Relaxed crystal structures

Cs3AsS4 (Pnma), relaxed in r2SCAN+rVV10:
{"group": "Pnma", "cell": {"a": 9.689, "b": 11.581, "c": 9.68}, "sites": [["Cs", "8d", 0.0373, 0.9609, 0.2956], ["Cs", "4c", 0.6576, 0.25, 0.4062], ["As", "4c", 0.2255, 0.25, 0.522], ["S", "8d", 0.3318, 0.0948, 0.4551], ["S", "4c", 0.018, 0.25, 0.4343], ["S", "4c", 0.2129, 0.25, 0.746]]}

Cs4AsF3 (Cmcm), relaxed in r2SCAN+rVV10:
{"group": "Cmcm", "cell": {"a": 4.402, "b": 50.061, "c": 4.241}, "sites": [["Cs", "4c", 0, 0.0446, 0.25], ["F", "4c", 0, 0.1052, 0.25], ["Cs", "4c", 0, 0.1624, 0.25], ["F", "4c", 0, 0.2213, 0.25], ["Cs", "4c", 0, 0.2797, 0.25], ["F", "4c", 0, 0.3391, 0.25], ["Cs", "4c", 0, 0.3973, 0.25], ["As", "4c", 0, 0.4875, 0.25]]}

Rb4AsCl3 (P21), relaxed in r2SCAN+rVV10:
{"group": "P2_1", "cell": {"a": 6.538, "b": 6.536, "c": 26.023, "beta": 94.48}, "sites": [["As", "2a", 0.4016, 0.141, 0.0425], ["As", "2a", 0.3185, 0.3689, 0.9695], ["Rb", "2a", 0.872, 0.3401, 0.0538], ["Rb", "2a", 0.2743, 0.6705, 0.0766], ["Cl", "2a", 0.9201, 0.3237, 0.18], ["Cl", "2a", 0.3793, 0.7751, 0.1932], ["Rb", "2a", 0.8707, 0.8218, 0.1812], ["Rb", "2a", 0.4184, 0.2693, 0.1835], ["Rb", "2a", 0.9469, 0.3118, 0.3079], ["Rb", "2a", 0.4331, 0.7943, 0.3149], ["Cl", "2a", 0.9304, 0.8121, 0.3093], ["Cl", "2a", 0.4476, 0.2934, 0.3098], ["Cl", "2a", 0.9833, 0.3084, 0.4354], ["Cl", "2a", 0.4771, 0.8002, 0.4394], ["Rb", "2a", 0.9765, 0.8082, 0.4371], ["Rb", "2a", 0.4833, 0.3003, 0.4357]]}

Cs4AsO3 (R-3m), relaxed in r2SCAN+rVV10:
{"group": "R-3m", "cell": {"a": 6.534, "c": 48.611}, "sites": [["Cs", "6c", 0, 0, 0.0683], ["Cs", "6c", 0, 0, 0.2097], ["Cs", "6c", 0, 0, 0.3617], ["Cs", "6c", 0, 0, 0.4385], ["As", "6c", 0, 0, 0.2796], ["O", "18h", 0.1392, 0.8608, 0.2633]]}

Cs4AsO3 (P-3m1), relaxed in r2SCAN+rVV10:
{"group": "P-3m1", "cell": {"a": 6.522, "c": 16.139}, "sites": [["Cs", "2c", 0, 0, 0.2064], ["Cs", "2d", "1/3", "2/3", 0.628], ["Cs", "2d", "1/3", "2/3", 0.0851], ["Cs", "2d", "1/3", "2/3", 0.3172], ["As", "2d", "1/3", "2/3", 0.8372], ["O", "6i", 0.4727, 0.5273, 0.7877]]}

Rb4AsBr3 (P21), relaxed in r2SCAN+rVV10:
{"group": "P2_1", "cell": {"a": 6.784, "b": 6.759, "c": 26.901, "beta": 93.97}, "sites": [["As", "2a", 0.409, 0.141, 0.0413], ["As", "2a", 0.3239, 0.3729, 0.9723], ["Rb", "2a", 0.8692, 0.3434, 0.0481], ["Rb", "2a", 0.2925, 0.6659, 0.0744], ["Br", "2a", 0.9291, 0.3321, 0.1748], ["Br", "2a", 0.3859, 0.7763, 0.1916], ["Rb", "2a", 0.876, 0.8302, 0.1761], ["Rb", "2a", 0.4274, 0.2691, 0.1783], ["Rb", "2a", 0.9532, 0.3201, 0.3046], ["Rb", "2a", 0.4386, 0.8003, 0.3141], ["Br", "2a", 0.9355, 0.8202, 0.3067], ["Br", "2a", 0.4538, 0.2992, 0.3066], ["Br", "2a", 0.9857, 0.3163, 0.434], ["Br", "2a", 0.4789, 0.807, 0.4397], ["Rb", "2a", 0.9781, 0.8161, 0.4366], ["Rb", "2a", 0.4856, 0.307, 0.4341]]}

Cs4AsCl3 (P21), relaxed in r2SCAN+rVV10:
{"group": "P2_1", "cell": {"a": 6.893, "b": 6.86, "c": 27.423, "beta": 93.64}, "sites": [["As", "2a", 0.4061, 0.141, 0.0392], ["As", "2a", 0.3323, 0.3756, 0.9729], ["Cs", "2a", 0.8729, 0.3373, 0.0517], ["Cs", "2a", 0.2793, 0.677, 0.0785], ["Cl", "2a", 0.9321, 0.3363, 0.1778], ["Cl", "2a", 0.3916, 0.7786, 0.1951], ["Cs", "2a", 0.8815, 0.8329, 0.1805], ["Cs", "2a", 0.4295, 0.2727, 0.1812], ["Cs", "2a", 0.9563, 0.3257, 0.3059], ["Cs", "2a", 0.4377, 0.8007, 0.3166], ["Cl", "2a", 0.9343, 0.8263, 0.3087], ["Cl", "2a", 0.4574, 0.299, 0.3075], ["Cl", "2a", 0.9887, 0.3242, 0.434], ["Cl", "2a", 0.4778, 0.8105, 0.4415], ["Cs", "2a", 0.977, 0.8237, 0.4376], ["Cs", "2a", 0.4881, 0.3106, 0.4338]]}

Rb4AsBr3 (P21), relaxed in r2SCAN+rVV10:
{"group": "P2_1", "cell": {"a": 6.787, "b": 6.807, "c": 53.342, "beta": 90.88}, "sites": [["As", "2a", 0.1684, 0.909, 0.0795], ["As", "2a", 0.9234, 0.8235, 0.0464], ["As", "2a", 0.6685, 0.0772, 0.0343], ["As", "2a", 0.4247, 0.1678, 0.0676], ["Rb", "2a", 0.949, 0.3521, 0.077], ["Rb", "2a", 0.6372, 0.785, 0.096], ["Rb", "2a", 0.179, 0.1274, 0.0107], ["Rb", "2a", 0.409, 0.6285, 0.0345], ["Br", "2a", 0.9411, 0.4113, 0.1417], ["Br", "2a", 0.5066, 0.8669, 0.1534], ["Rb", "2a", 0.4438, 0.3568, 0.1427], ["Rb", "2a", 0.0152, 0.9073, 0.147], ["Rb", "2a", 0.9569, 0.3986, 0.208], ["Rb", "2a", 0.4805, 0.8832, 0.2145], ["Br", "2a", 0.4569, 0.3818, 0.2088], ["Br", "2a", 0.9815, 0.8984, 0.2112], ["Br", "2a", 0.9688, 0.3946, 0.2732], ["Br", "2a", 0.4776, 0.8889, 0.2774], ["Rb", "2a", 0.469, 0.3888, 0.2741], ["Rb", "2a", 0.9774, 0.8944, 0.2754], ["Rb", "2a", 0.9789, 0.3928, 0.3383], ["Rb", "2a", 0.4819, 0.8909, 0.3406], ["Br", "2a", 0.4789, 0.3908, 0.3387], ["Br", "2a", 0.9819, 0.8928, 0.3397], ["Br", "2a", 0.9875, 0.3922, 0.4029], ["Br", "2a", 0.4888, 0.8914, 0.4044], ["Rb", "2a", 0.4876, 0.3915, 0.4032], ["Rb", "2a", 0.9887, 0.8922, 0.4039], ["Rb", "2a", 0.9958, 0.3919, 0.4674], ["Rb", "2a", 0.4963, 0.8916, 0.4684], ["Br", "2a", 0.4958, 0.3916, 0.4675], ["Br", "2a", 0.9963, 0.8919, 0.4682]]}

Rb4AsBr3 (P21), relaxed in r2SCAN+rVV10:
{"group": "P2_1", "cell": {"a": 13.536, "b": 6.74, "c": 13.601, "beta": 95.46}, "sites": [["As", "2a", 0.9704, 0.141, 0.0856], ["As", "2a", 0.9026, 0.3791, 0.9573], ["Rb", "2a", 0.2016, 0.3564, 0.079], ["Rb", "2a", 0.9355, 0.6542, 0.1644], ["Br", "2a", 0.699, 0.7779, 0.1555], ["Rb", "2a", 0.7237, 0.2729, 0.14], ["Br", "2a", 0.4676, 0.3271, 0.1151], ["Rb", "2a", 0.4586, 0.8285, 0.1222], ["Br", "2a", 0.9829, 0.7384, 0.4007], ["Rb", "2a", 0.9912, 0.2319, 0.3545], ["Br", "2a", 0.2395, 0.3107, 0.3394], ["Rb", "2a", 0.2208, 0.8089, 0.352], ["Br", "2a", 0.4752, 0.8184, 0.3758], ["Rb", "2a", 0.4924, 0.3184, 0.3685], ["Br", "2a", 0.7454, 0.2948, 0.39], ["Rb", "2a", 0.7325, 0.7956, 0.4052]]}
